Relaxed surfaces of PN9S (P21/c)

Miller indices refer to the conventional cell with roughly a = 6.1 Å, b = 15.6 Å, c = 7.6 Å, beta = 97.1°. A slab's termination, or an adsorbate's site, needn't be the most stable one. Unless it was free, the lattice is the bulk crystal's, which may come from another functional.

A (010) slab (36 N, 4 P and 4 S atoms), relaxed in r2SCAN+rVV10:
44
Lattice="6.1209 0 0 -1.0618 7.5506 0 0 0 28.4674" pbc="T T F"
N 4.644 0.612 6.774
N 5.235 0.975 7.658
S 1.081 3.913 7.68
N 3.916 5.566 8.637
N 5.897 1.252 8.664
P 0.102 2.882 8.949
N 4.321 4.562 8.942
N 4.655 3.437 9.311
N 2.825 0.257 9.422
N 1.017 7.14 9.934
N 0.213 6.339 10.407
N 0.805 2.577 10.457
N 1.573 3.412 10.933
N 2.293 4.106 11.448
N 4.128 7.26 11.641
P -0.433 6.656 11.937
N 4.907 0.85 12.002
N 5.317 5.037 12.224
N 4.542 1.869 12.308
S 1.722 0.096 13.146
N 4.676 4.754 13.238
N 4.105 4.375 14.129
N 0.954 3.176 14.338
N 0.383 2.797 15.229
S 3.337 7.454 15.321
N -0.258 2.514 16.243
N 0.517 5.682 16.159
P 5.493 0.895 16.531
N 0.152 6.701 16.465
N 0.931 0.29 16.827
N 2.766 3.445 17.02
N 3.486 4.139 17.534
N 4.254 4.973 18.011
N 4.846 1.212 18.06
N 4.042 0.41 18.534
N 2.235 7.293 19.045
N 0.405 4.113 19.156
N 0.738 2.989 19.525
P 4.958 4.668 19.519
N 1.143 1.985 19.83
N -0.838 6.299 19.804
S 3.978 3.638 20.787
N -0.176 6.576 20.809
N 0.415 6.938 21.694

A (100) slab (72 N, 8 P and 8 S atoms), relaxed in r2SCAN+rVV10:
88
Lattice="7.6249 0 0 0 15.0509 0 0 0 25.384" pbc="T T F"
N 4.054 10.253 6.73
N 0.241 12.323 6.73
N 4.567 10.774 7.583
N 0.755 11.802 7.583
S 0.125 8.606 7.87
S 3.938 13.97 7.87
N 0.818 0.181 8.268
N 5.864 1.92 8.302
N 2.051 5.605 8.302
N 4.63 7.345 8.268
N 1.4 11.323 8.517
N 5.213 11.253 8.517
N 4.815 2.238 8.555
N 1.003 5.287 8.555
N 3.659 2.62 8.719
N 7.471 4.906 8.719
N 1.112 1.054 8.912
N 4.924 6.471 8.912
P 0.979 9.795 9.093
P 4.792 12.782 9.093
N 1.306 2.047 9.617
N 5.118 5.478 9.617
N 2.532 9.48 9.676
N 6.344 13.096 9.676
P 2.869 2.32 10.193
P 6.681 5.206 10.193
N 2.716 8.484 10.374
N 6.528 14.093 10.374
N 0.18 10.088 10.566
N 3.992 12.489 10.566
N 6.64 9.724 10.706
N 2.827 12.852 10.706
N 6.297 3.679 10.806
N 2.484 3.847 10.806
N 5.584 9.417 10.942
N 1.771 13.16 10.942
N 3.008 7.606 11.014
N 6.821 14.971 11.014
S 3.703 1.091 11.389
S 7.516 6.434 11.389
N 6.983 3.229 11.724
N 3.171 4.296 11.724
N 7.547 2.741 12.565
N 3.734 4.784 12.565
N 3.038 10.267 12.819
N 6.851 12.31 12.819
N 3.602 10.755 13.66
N 7.414 11.821 13.66
S 6.882 8.617 13.995
S 3.069 13.96 13.995
N 7.577 0.08 14.37
N 5.001 1.891 14.442
N 1.189 5.634 14.442
N 3.764 7.445 14.37
N 4.288 11.204 14.578
N 0.476 11.372 14.578
N 3.945 2.199 14.678
N 0.133 5.327 14.678
N 2.78 2.562 14.818
N 6.593 4.963 14.818
N 0.244 0.958 15.01
N 4.057 6.567 15.01
P 0.091 9.845 15.191
P 3.904 12.731 15.191
N 0.428 1.955 15.708
N 4.241 5.57 15.708
N 1.654 9.573 15.767
N 5.467 13.004 15.767
P 1.981 2.269 16.291
P 5.793 5.256 16.291
N 1.848 8.58 16.472
N 5.661 13.997 16.472
N 6.927 10.145 16.665
N 3.114 12.431 16.665
N 5.77 9.764 16.829
N 1.957 12.813 16.829
N 5.372 3.728 16.867
N 1.56 3.798 16.867
N 2.143 7.706 17.116
N 4.721 9.446 17.082
N 0.909 13.131 17.082
N 5.955 14.87 17.116
S 2.835 1.081 17.514
S 6.647 6.445 17.514
N 6.018 3.249 17.801
N 2.205 4.277 17.801
N 6.531 2.728 18.654
N 2.719 4.798 18.654

A (021) slab (72 N, 8 P and 8 S atoms), relaxed in r2SCAN+rVV10:
88
Lattice="6.1209 0 0 -2.1236 21.3209 0 0 0 26.1805" pbc="T T F"
N 3.954 0.653 6.8
N 4.647 0.749 7.681
N 1.655 2.783 7.68
N -0.187 18.658 7.7
N 3.512 16.291 8.202
N -0.483 19.614 8.213
S 4.513 4.601 8.401
N 5.39 0.966 8.641
N 1.274 3.199 8.653
N -0.701 20.694 8.767
N 4.119 15.978 9.095
P 3.892 20.951 9.47
N 0.097 12.632 9.56
S 2.759 19.424 9.622
N 0.965 3.636 9.76
N 0.956 13.475 9.805
N -0.839 10.364 9.873
N 1.745 14.267 9.927
P 5.55 4.331 9.977
N 1.064 7.432 10.025
N -1.317 15.508 10.006
N 0.487 6.551 10.42
N 4.723 9.392 10.38
N 4.225 8.444 10.731
N 0.317 0.55 10.811
P -0.497 11.7 10.838
N 3.311 1.743 10.906
N 4.06 2.574 11.018
N -0.156 5.646 10.956
N 4.051 12.287 11.092
N 4.865 3.472 11.259
S 0.057 18.007 11.287
P -1.015 16.431 11.379
N 0.942 0.026 11.733
N 3.524 16.612 11.969
N 2.841 5.838 12.187
N 3.774 12.821 12.163
N -0.37 15.124 12.241
S 0.618 11.529 12.378
N 3.23 17.64 12.575
N -0.621 20.986 12.639
N 3.577 5.958 13.028
N 1.142 2.774 13.056
N 0.583 8.013 13.069
N 3.414 13.308 13.111
N 2.856 18.547 13.125
N 0.421 15.363 13.153
N 4.618 0.335 13.541
N 0.768 3.681 13.605
S 3.379 9.791 13.802
N 4.368 6.197 13.94
N 0.223 8.5 14.017
N 1.157 15.483 13.994
N 0.473 4.709 14.212
N 3.055 21.294 14.447
P 5.012 4.89 14.801
S 3.94 3.314 14.893
N -0.868 17.849 14.921
N -0.054 9.034 15.089
N 4.154 15.675 15.224
N -0.063 18.747 15.162
P 4.494 9.621 15.343
N 0.686 19.578 15.274
N -0.228 12.876 15.45
N 3.68 20.771 15.369
N -0.725 11.929 15.8
N 3.51 14.77 15.761
N 5.314 5.813 16.174
N 2.933 13.889 16.155
P -1.552 16.99 16.203
N 2.252 7.053 16.254
N 4.836 10.957 16.308
N 3.042 7.846 16.375
N 3.033 17.684 16.42
S 1.238 1.897 16.559
N 3.9 8.689 16.62
P 0.105 0.37 16.711
N -0.121 5.343 17.085
N 4.698 0.627 17.414
N 2.724 18.122 17.527
N -1.392 20.355 17.54
S -0.516 16.72 17.78
N 4.48 1.707 17.967
N 0.485 5.03 17.978
N 4.185 2.663 18.481
N 2.343 18.538 18.501
N -0.649 20.572 18.499
N 0.043 20.668 19.38

A (110) slab (72 N, 8 P and 8 S atoms), relaxed in r2SCAN+rVV10:
88
Lattice="7.6249 0 0 0.8524 16.2256 0 0 0 27.3542" pbc="T T F"
N 1.571 2.573 7.14
N 6.606 4.638 7.372
N 5.578 4.827 7.79
N 1.902 3.284 7.945
N 4.443 5.108 8.168
N 2.144 4.096 8.843
N 0.713 7.199 9.007
N 1.873 7.604 9.032
N 2.927 7.987 8.953
N 4.879 12.873 9.183
P 3.733 4.188 9.415
N 5.476 9.661 9.539
S 0.969 10.916 9.618
N 5.772 8.602 9.776
S 4.657 2.606 9.933
N 5.964 7.409 10.018
N 1.076 14.784 9.959
N 5.396 13.013 10.171
N 7.119 5.282 10.433
P 7.516 6.924 10.468
N 3.34 5.337 10.59
N 1.587 13.983 10.559
N 7.778 4.51 11.129
P 1.811 11.556 11.205
N 6.04 13.084 11.219
N 2.227 13.19 11.251
N 4.066 5.446 11.577
N 3.363 11.048 11.632
S 4.788 15.852 11.646
N 0.691 3.73 11.734
N 3.548 9.861 11.901
S 0.708 7.588 12.057
N 3.842 8.807 12.162
P 5.634 14.287 12.331
N 0.807 0.623 12.44
N 4.661 5.613 12.517
N 7.471 10.878 12.678
N 1.01 11.269 12.676
N 6.417 10.503 12.793
N 7.191 14.351 12.98
N 5.856 2.257 13.163
N 1.099 1.204 13.358
N 4.801 2.464 13.494
N 4.84 13.468 13.595
N 3.638 2.758 13.759
N 3.676 13.762 13.861
N 7.378 15.022 13.996
N 2.621 13.969 14.192
N 1.286 1.874 14.374
N 2.061 5.723 14.561
N 7.467 4.957 14.678
N 1.006 5.347 14.677
N 3.817 10.613 14.838
N 7.67 15.602 14.914
P 2.843 1.938 15.023
N 4.635 7.419 15.193
S 7.77 8.637 15.297
N 4.929 6.364 15.453
N 7.786 12.495 15.62
S 3.689 0.373 15.708
N 5.114 5.178 15.722
N 4.411 10.779 15.778
N 6.251 3.036 16.103
N 2.438 3.142 16.135
P 6.666 4.669 16.149
N 0.7 11.716 16.225
N 6.891 2.242 16.795
N 5.137 10.888 16.764
P 0.961 9.301 16.886
N 1.358 10.944 16.921
N 3.082 3.213 17.183
N 2.513 8.817 17.337
N 7.401 1.442 17.396
S 3.821 13.619 17.422
N 2.706 7.623 17.578
S 7.508 5.31 17.736
N 3.001 6.564 17.816
P 4.745 12.037 17.94
N 3.599 3.353 18.171
N 6.604 8.622 18.322
N 7.765 9.026 18.347
N 5.55 8.238 18.401
N 6.333 12.129 18.511
N 4.034 11.118 19.187
N 6.575 12.942 19.409
N 2.899 11.398 19.564
N 1.871 11.588 19.982
N 6.906 13.653 20.215

A (120) slab (108 N, 12 P and 12 S atoms), relaxed in r2SCAN+rVV10:
132
Lattice="7.6249 0 0 1.7047 19.3258 0 0 0 29.8046" pbc="T T F"
N 2.411 8.187 6.998
S 2.597 18.983 7.17
N 4.915 1.608 7.298
N 7.439 10.122 7.845
N 2.744 8.61 7.984
N 5.43 1.558 8.295
N 6.406 10.161 8.292
N 1.065 3.385 8.541
N 5.263 10.294 8.725
P 3.457 19.245 8.848
N 1.571 2.439 8.877
N 5.352 16.281 9.004
N 2.985 9.1 9.092
N 5.126 17.382 9.051
N 4.998 18.606 9.126
N 6.086 1.43 9.33
N 2.215 1.477 9.299
S 5.523 7.394 9.701
P 4.575 9.045 9.656
N 8.086 17.756 10.021
N 9.121 18.197 10.065
N 1.618 12.066 10.162
N 2.63 18.643 10.214
N 2.774 12.448 10.329
S 4.774 3.977 10.443
N 3.827 12.839 10.386
P 5.632 2.294 10.706
N 7.976 9.837 10.94
N 4.181 9.801 11.118
N 6.849 12.008 11.156
N 6.653 13.211 11.343
N 7.177 2.2 11.375
N 0.988 8.884 11.386
N 1.644 4.772 11.527
P 8.388 11.389 11.465
N 6.358 14.286 11.488
N 4.82 1.159 11.679
N 1.507 7.952 11.741
S 1.856 15.366 11.881
N 3.653 1.368 12.001
N 4.92 9.631 12.086
N 5.604 17.385 12.066
N 2.593 1.475 12.363
N 7.358 2.574 12.533
N 1.935 5.07 12.571
N 6.702 6.088 12.679
N 5.528 9.527 13.027
N 6.181 17.25 13.021
N 5.649 6.203 13.055
S 1.555 11.546 13.193
N 1.794 18.972 13.337
N 4.487 6.421 13.394
N 7.651 2.887 13.574
P 2.681 15.565 13.591
N 2.125 5.428 13.736
N 4.725 12.685 13.692
N 2.367 18.063 13.665
N 4.429 13.767 13.768
N 4.235 14.979 13.875
N 6.881 17.037 14.011
N 3.066 17.135 14.076
P 3.683 5.276 14.362
S 4.513 3.568 14.539
N 7.275 14.125 14.82
N 8.332 14.51 14.808
N 8.306 8.255 14.89
N 1.876 14.873 14.915
N 1.85 8.618 14.996
N 2.907 9.003 14.985
S 3.964 0.234 15.266
P 6.499 17.852 15.443
N 7.116 5.993 15.728
N 3.301 6.09 15.793
N 5.947 8.149 15.929
N 5.753 9.361 16.037
N 7.815 5.065 16.14
N 5.457 10.443 16.112
N 8.057 17.7 16.069
N 0.826 0.915 16.231
P 7.501 7.563 16.214
N 5.695 16.707 16.41
N 0.763 4.156 16.467
S 8.627 11.582 16.612
N 4.001 5.878 16.783
N 4.654 13.601 16.778
N 4.533 16.925 16.75
N 3.48 17.04 17.126
N 8.247 18.058 17.233
N 1.12 1.228 17.271
N 5.884 2.327 17.441
N 4.579 5.743 17.738
N 5.262 13.496 17.719
N 4.825 2.435 17.804
S 0.701 7.762 17.923
N 3.657 2.643 18.125
N 8.675 15.176 18.064
N 3.824 8.842 18.316
P 1.794 11.738 18.339
N 8.538 18.356 18.278
N 1.301 1.602 18.429
N 1.569 14.244 18.419
N 3.529 9.917 18.461
N 3.334 11.12 18.649
N 6.001 13.327 18.687
N 2.206 13.291 18.865
P 2.846 1.508 19.098
N 6.355 10.289 19.419
S 5.408 19.151 19.361
N 7.408 10.68 19.476
N 7.552 4.485 19.59
N 8.564 11.062 19.642
N 1.061 4.931 19.74
N 2.096 5.371 19.783
P 5.607 14.083 20.148
S 4.659 15.734 20.104
N 6.263 2.325 20.506
N 2.391 2.373 20.475
N 5.184 4.522 20.679
N 7.197 14.028 20.712
N 5.056 5.746 20.754
N 4.83 6.847 20.8
N 6.906 1.363 20.927
P 6.725 3.883 20.957
N 4.919 12.834 21.079
N 7.412 0.417 21.263
N 3.047 2.244 21.509
N 3.776 12.967 21.512
N 7.438 14.517 21.82
N 2.744 13.005 21.96
N 3.563 2.194 22.507
S 7.585 4.145 22.635
N 7.771 14.941 22.807

A (12-1) slab (108 N, 12 P and 12 S atoms), relaxed in r2SCAN+rVV10:
132
Lattice="9.0888 0 0 2.2746 18.1648 0 0 0 28.162" pbc="T T F"
N 3.267 4.356 6.735
N 6.635 8.799 7.073
N 6.775 13.886 7.429
N 5.899 8.074 7.518
N 2.701 4.148 7.685
N 5.033 7.297 7.92
N 7.732 14.109 7.976
N 8.739 0.972 8.523
N 8.834 14.289 8.491
N 2.008 3.999 8.69
N 7.297 3.837 8.836
N 6.343 4.412 8.997
N 5.245 4.943 9.166
N 8.924 9.596 9.243
N 0.262 1.563 9.258
S 3.769 1.552 9.28
N 8.235 10.466 9.426
S 4.565 10.699 9.392
P 5.214 6.609 9.467
N 10.47 15.862 9.48
N 7.583 11.502 9.564
P 2.393 2.764 9.796
P 8.927 15.295 9.843
N 3.617 6.572 9.995
N 0.842 2.193 10.145
S 7.485 16.514 10.124
P 6.066 11.461 10.291
N 11.067 16.556 10.299
N 3.096 7.616 10.392
S 6.606 7.332 10.55
N 6.024 13.129 10.551
N 4.93 13.691 10.597
N 3.985 14.298 10.645
N 2.52 8.497 10.786
N 6.812 1.494 10.999
N 9.733 6.025 11.032
N 2.621 17.202 10.961
N 9.306 14.236 11.121
N 2.531 3.567 11.278
N 9.103 5.253 11.553
N 3.651 3.847 11.702
N 10.1 11.186 11.742
N 6.489 10.805 11.8
N 6.199 1.246 11.909
N 8.329 4.431 12.039
N 8.499 14.085 12.034
N 4.627 4.138 12.178
N 1.989 11.447 12.232
N 5.699 10.072 12.391
N 3.108 11.689 12.681
N 5.376 16.261 12.804
N 5.441 1.043 12.854
N 7.84 13.891 12.925
N 5.063 9.377 13.006
N 1.786 1.022 13.182
N 0.812 1.581 13.234
N 8.783 2.094 13.285
N 3.185 6.882 13.395
N 6.011 16.845 13.525
P 8.678 3.757 13.558
S 8.083 7.907 13.612
S 9.595 16.902 13.631
N 2.557 7.765 13.694
N 4.753 13.17 13.755
N 1.97 8.813 13.969
P 8.142 18.068 14.041
P 3.222 12.568 14.121
N 7.119 3.658 14.193
N 6.61 17.465 14.407
N 6.532 4.705 14.468
S 1.769 13.734 14.531
S 1.006 4.564 14.55
P 9.5 8.714 14.604
N 5.353 13.791 14.637
N 5.904 5.589 14.767
N 9.394 10.377 14.877
N 8.277 10.89 14.928
N 7.303 11.448 14.98
N 4.026 3.093 15.156
N 3.523 16.745 15.237
N 3.648 11.428 15.308
N 5.988 14.375 15.358
N 5.981 0.782 15.481
N 3.39 2.399 15.771
N 7.1 1.024 15.93
N 4.462 8.333 15.984
N 9.848 8.039 16.123
N 2.864 16.551 16.128
N 2.889 11.225 16.253
N 8.077 1.285 16.42
N 2.6 1.666 16.362
N 5.438 8.624 16.46
N 9.075 7.218 16.609
N 6.558 8.904 16.884
N 2.058 16.399 17.041
N 8.445 6.446 17.13
N 2.277 10.977 17.163
N 8.742 13.434 17.201
N 6.569 3.974 17.376
N 7.378 16.338 17.517
S 2.483 5.139 17.612
N 6.433 16.944 17.565
N 5.339 17.506 17.611
N 5.993 4.855 17.77
P 3.023 1.01 17.871
N 9.386 14.079 17.863
N 8.247 10.278 18.017
S 3.878 14.121 18.038
N 5.471 5.899 18.167
P 2.436 15.341 18.319
P 6.696 9.706 18.366
N 1.506 0.968 18.598
N 0.854 2.005 18.736
P 3.875 5.861 18.695
N 9.982 14.774 18.682
S 4.524 1.771 18.77
N 9.253 2.874 18.919
S 5.32 10.919 18.882
N 8.826 10.907 18.904
N 3.844 7.528 18.996
N 2.745 8.059 19.165
N 1.792 8.634 19.326
N 7.081 8.472 19.472
N 9.439 11.499 19.639
N 2.53 16.347 19.671
N 4.056 5.174 20.242
N 3.631 16.526 20.186
N 6.388 8.323 20.477
N 3.19 4.397 20.644
N 4.589 16.749 20.733
N 2.453 3.672 21.089
N 5.822 8.115 21.427

A (011) slab (72 N, 8 P and 8 S atoms), relaxed in r2SCAN+rVV10:
88
Lattice="6.1209 0 0 -1.0618 16.8387 0 0 0 26.6777" pbc="T T F"
N 0.33 7.381 6.812
N 5.592 5.2 7.026
N -0.126 6.25 6.992
N 4.668 13.509 7.113
N 1.214 9.658 7.227
N 0.898 16.013 7.325
N 3.85 2.445 7.519
N 2.059 10.387 7.739
N 5.245 12.933 7.887
P 0.622 8.366 8.145
N 2.838 11.104 8.121
N 0.591 16.742 8.124
N 4.574 2.31 8.368
N 5.154 8.822 8.53
N -0.225 12.198 8.635
N 1.424 0.735 9.003
N 1.683 4.148 9.192
N 5.353 2.263 9.323
S 3.837 16.072 9.395
S 1.717 7.749 9.581
P 6.004 0.753 9.723
N 4.868 9.055 9.702
N 1.285 4.341 10.226
P 0.093 12.699 10.21
S 4.452 5.703 10.327
S 1.16 14.244 10.549
N 4.497 9.272 10.742
N 0.747 11.205 10.656
N 4.637 12.703 10.84
N 0.289 1.233 11.285
N 0.971 4.539 11.399
N 1.55 11.171 11.587
N 4.336 13.529 11.699
N 3.307 2.313 11.834
P 5.523 5.064 11.772
N 0.914 0.451 12.004
N 4.055 3.062 12.213
N 2.295 11.04 12.419
N 3.955 14.251 12.472
N 4.86 3.836 12.728
N 0.411 16.665 12.753
N 0.379 7.086 12.908
N 0.945 8.057 12.855
N -0.258 6.049 13.098
N 5.317 10.79 13.58
N 4.114 8.782 13.822
N 4.68 9.752 13.77
N 4.648 0.174 13.925
N 0.199 13.002 13.95
N 1.104 2.587 14.206
N 2.764 5.799 14.258
N 1.004 13.776 14.465
N 4.145 16.387 14.674
N 1.752 14.525 14.843
P -0.464 11.775 14.906
N 0.723 3.31 14.978
N 3.509 5.668 15.09
N 4.088 12.299 15.279
N 4.77 15.606 15.393
N 0.422 4.136 15.838
N 0.562 7.567 15.936
N 4.312 5.634 16.021
S 3.899 2.594 16.128
S 0.607 11.135 16.351
P 4.966 4.139 16.468
N 3.775 12.498 16.452
N 0.191 7.783 16.975
P -0.945 16.085 16.955
S 3.342 9.089 17.097
S 1.222 0.767 17.282
N -0.293 14.576 17.355
N 3.376 12.69 17.486
N 3.635 16.103 17.674
N 5.284 4.64 18.043
N -0.095 8.017 18.148
N 0.485 14.529 18.31
P 4.437 8.473 18.533
N 4.469 0.096 18.554
N 2.221 5.735 18.557
N -0.186 3.906 18.791
N 3 6.452 18.939
N 1.209 14.394 19.159
N 4.161 0.826 19.353
N 3.845 7.18 19.451
N 0.391 3.33 19.565
N 5.185 10.588 19.686
N -0.533 11.638 19.652
N 4.73 9.458 19.866

A (11-1) slab (108 N, 12 P and 12 S atoms), relaxed in r2SCAN+rVV10:
132
Lattice="9.0888 0 0 -3.4071 15.8867 0 0 0 30.452" pbc="T T F"
N 0.956 11.207 6.771
N 1.921 11.582 7.209
N 3.031 11.912 7.622
N 0.929 6.101 7.726
N 4.629 13.736 8.123
N 0.206 5.514 8.357
N 6.77 1.685 8.686
P 3.133 13.217 8.688
S 1.641 14.408 8.74
N 5.246 14.612 8.729
N -0.648 4.865 8.962
N -3.184 15.403 9.184
N 1.852 9.46 9.432
N 2.506 8.42 9.54
S -1.149 8.578 9.471
N 6.175 1.719 9.64
N 3.197 7.533 9.567
N -1.776 12.397 9.733
N -0.833 11.799 9.864
N 0.262 11.251 9.99
P 0.332 9.571 10.15
N 3.606 12.514 10.163
N 5.439 1.811 10.622
P -0.445 4.612 10.632
N -0.362 2.929 10.79
N 1.732 1.864 10.937
N 0.756 2.417 10.858
N 2.826 12.527 11.112
N 7.044 4.678 11.154
N 6.491 5.778 11.225
N 5.89 6.721 11.342
N -0.364 14.866 11.403
S 0.923 5.636 11.478
N 4.448 9.677 11.547
N 0.771 9.314 11.771
N 0.292 15.617 11.924
N 5.422 10.052 11.966
N 2.198 12.502 12.045
S 3.884 15.656 11.989
P 5.855 1.025 12.066
N 4.014 4.43 12.34
N 6.539 10.397 12.347
N -0.01 8.751 12.534
N 4.32 0.561 12.589
N -0.892 12.075 13.042
N 3.398 3.852 13.082
N 5.981 2.257 13.218
N -0.637 8.232 13.31
P -2.44 11.609 13.521
N 1.196 0.156 13.613
N 7.102 2.619 13.57
S 5.218 12.868 13.591
N -0.298 12.907 13.73
N 2.635 3.217 13.807
N 8.082 3.011 13.958
N 6.579 5.941 14.321
S 2.366 6.95 14.309
N 5.338 7.941 14.339
N 0.335 13.662 14.273
N 5.94 6.866 14.365
N 0.562 0.155 14.542
N 1.553 10.711 14.691
N 3.666 9.682 14.801
N 2.54 10.175 14.754
P 3.792 8.009 15.008
N -2.057 10.798 14.962
P 3.022 2.995 15.444
N 8.871 0.206 15.49
N 4.275 0.829 15.698
N 3.148 1.322 15.651
N 5.261 0.293 15.761
N 6.252 10.849 15.91
N 1.476 3.063 16.113
N 0.874 4.138 16.087
S 4.448 4.054 16.143
N 0.235 5.062 16.131
N 3.072 13.229 16.179
N -1.268 7.993 16.494
N 4.179 7.787 16.645
N 3.705 13.983 16.722
N 5.618 10.848 16.839
N -0.288 8.385 16.882
S -1.811 14.022 16.861
P -3.242 15.281 16.931
N 7.452 2.772 17.142
N 0.833 8.747 17.234
N 3.417 7.151 17.37
N 4.299 14.816 17.41
N 6.824 2.253 17.918
N 2.494 10.443 17.863
N 0.275 0.607 18.105
N 2.801 6.573 18.112
P 0.959 9.979 18.386
N 1.209 14.388 18.407
N 1.392 0.952 18.486
S -0.477 11.234 18.463
N 3.115 11.274 18.528
N 6.043 1.69 18.681
N 2.366 1.327 18.905
S 5.891 5.368 18.974
N 3.771 12.024 19.049
N 0.924 4.283 19.11
N 0.324 5.226 19.227
N -0.23 6.326 19.299
N 0.581 14.364 19.34
N 5.082 9.14 19.515
N 6.058 8.587 19.594
N 7.177 8.075 19.662
P 7.259 6.392 19.82
N 1.375 9.193 19.83
P 6.482 1.433 20.302
N -0.198 14.377 20.289
N 3.145 15.639 20.462
N 4.24 15.092 20.588
N 5.183 14.494 20.719
N 0.639 9.284 20.812
N 4.308 2.584 20.912
N 3.617 3.471 20.885
N 4.963 1.544 21.02
S 7.963 2.426 20.981
N 6.591 11.488 21.268
N 7.462 6.139 21.49
N -1.839 12.279 21.723
S 1.766 12.483 21.712
N 0.044 9.319 21.766
P 0.274 13.674 21.764
N 6.608 5.49 22.095
N -1.222 13.154 22.329
N 5.885 4.903 22.726
N 0.376 14.978 22.83
N 1.486 15.308 23.243
N 2.452 15.684 23.681

A (10-1) slab (108 N, 12 P and 12 S atoms), relaxed in r2SCAN+rVV10:
132
Lattice="9.0888 0 0 0 15.0509 0 0 0 31.1108" pbc="T T F"
N 7.109 1.906 6.95
N 4.334 10.348 6.943
N 5.311 10.818 7.243
N 6.432 11.234 7.531
N 8.075 13.09 7.497
N 6.404 2.231 7.763
S 5.102 13.978 7.844
N 8.721 14.073 7.868
N 0.316 14.929 8.119
P 6.565 12.792 8.168
N 5.564 2.621 8.576
N 3.987 5.713 9.343
N 1.577 12.305 9.438
N 2.531 11.792 9.737
N 7.01 12.546 9.79
N 5.218 9.447 10.003
N 3.632 11.322 10.017
N 3.034 0.113 10.197
P 5.821 2.304 10.227
N 3.381 5.365 10.224
N 5.855 8.45 10.343
N 3.658 1.022 10.418
S 2.217 8.624 10.362
S 7.212 1.071 10.645
N 6.53 7.578 10.563
N 4.236 2.062 10.741
P 3.708 9.769 10.68
N 6.224 12.843 10.686
N 5.916 3.84 10.936
N 2.636 4.953 11.112
N 7.039 4.298 11.152
N 8.021 4.79 11.394
N 5.591 13.098 11.581
N 1.181 1.944 11.909
N 7.863 10.257 11.982
N 4.17 10.018 12.295
N 8.827 10.759 12.271
N 0.848 11.218 12.533
N 2.501 13.032 12.649
P 3.029 5.237 12.737
N 0.56 2.244 12.797
N 0.219 7.391 12.759
S 8.612 13.96 12.92
N 0.871 6.509 13.007
N 3.094 14.046 13.02
S 4.455 6.459 13.081
N 3.399 9.706 13.2
P 0.954 12.743 13.253
N 3.728 14.939 13.278
N 3.153 3.704 13.438
N 1.487 5.504 13.366
N 8.881 2.604 13.687
N 4.273 3.248 13.66
N 5.252 2.752 13.907
N 2.779 9.44 14.099
N 7.452 5.577 14.472
N 4.963 12.28 14.642
N 5.949 11.789 14.87
N 1.337 12.437 14.879
N 7.075 11.333 15.068
N 8.743 9.53 15.19
N 6.485 0.118 15.26
P 0.183 2.288 15.309
N 6.821 5.272 15.351
N 7.124 1.002 15.534
S 5.77 8.59 15.479
S 1.61 1.064 15.632
N 0.256 8.527 15.577
P 7.198 9.814 15.802
N 0.56 12.798 15.76
N 7.726 2.005 15.921
N 0.895 7.643 15.851
N 0.306 3.807 16.043
N 1.431 4.264 16.241
N 6.043 4.912 16.231
N 2.417 4.755 16.468
N 9.017 13.102 16.639
N 4.602 1.914 17.011
N 2.129 10.277 17.203
N 7.588 10.13 17.423
N 3.107 10.773 17.451
N 4.227 11.229 17.673
N 5.894 13.029 17.744
N 3.653 7.414 17.833
N 3.982 2.181 17.911
P 6.426 5.217 17.857
S 2.926 13.985 18.03
N 4.286 6.521 18.091
N 6.509 14.035 18.103
S 7.857 6.434 18.191
N 6.82 9.77 18.313
P 4.351 12.763 18.373
N 7.161 14.917 18.352
N 4.879 5.507 18.462
N 6.532 3.692 18.577
N 3.21 2.492 18.816
N 7.643 3.234 18.84
N 8.606 2.731 19.129
N 6.199 9.469 19.201
N 1.79 5.572 19.53
N 8.448 12.315 19.717
N 0.341 11.823 19.958
N 4.745 12.479 19.999
N 1.464 11.366 20.175
P 3.672 2.244 20.431
N 1.156 5.318 20.425
N 3.145 9.588 20.37
N 0.85 0.052 20.548
S 0.168 8.597 20.466
S 5.164 1.099 20.749
N 3.723 8.548 20.693
N 1.525 0.925 20.768
N 4.346 7.638 20.914
P 1.56 9.83 20.884
N 4 12.89 20.887
N 2.162 1.922 21.108
N 3.748 3.796 21.094
N 0.371 5.02 21.32
N 4.849 4.267 21.374
N 5.804 4.78 21.673
N 3.393 13.239 21.768
N 1.816 10.146 22.535
P 0.815 5.267 22.943
N 7.064 7.404 22.992
N 7.749 6.547 23.243
S 2.279 6.452 23.267
N 0.976 9.756 23.348
N 0.948 3.708 23.579
N 8.394 5.565 23.614
N 2.069 3.293 23.867
N 3.046 2.823 24.168
N 0.271 9.431 24.161
